Relaxed crystal structures

Dy3NpO8 (I4/mmm), relaxed in r2SCAN:
{"group": "I4/mmm", "cell": {"a": 5.292, "c": 10.527}, "sites": [["Np", "2a", 0, 0, 0], ["Dy", "2b", 0, 0, 0.5], ["Dy", "4d", 0, 0.5, 0.25], ["O", "16m", 0.2367, 0.2367, 0.1191]]}

DyPaO4 (I41/a), relaxed in r2SCAN:
{"group": "I4_1/a", "origin": 1, "cell": {"a": 12.011, "c": 10.736}, "sites": [["Dy", "4a", 0, 0, 0], ["Dy", "16f", 0.8987, 0.2986, 0.0025], ["Pa", "4b", 0, 0, 0.5], ["Pa", "16f", 0.9017, 0.303, 0.4931], ["O", "16f", 0.9452, 0.15, 0.1298], ["O", "16f", 0.1544, 0.0471, 0.1298], ["O", "16f", 0.9541, 0.1509, 0.6187], ["O", "16f", 0.1447, 0.0492, 0.6236], ["O", "16f", 0.2568, 0.2582, 0.1308]]}

DyPaO4 (Fd-3m), relaxed in r2SCAN:
{"group": "Fd-3m", "origin": 2, "cell": {"a": 10.753}, "sites": [["Dy", "16d", 0.5, 0.5, 0.5], ["Pa", "16c", 0, 0, 0], ["O", "48f", 0.3635, 0.125, 0.125], ["O", "8b", 0.375, 0.375, 0.375], ["O", "8a", 0.125, 0.125, 0.125]]}
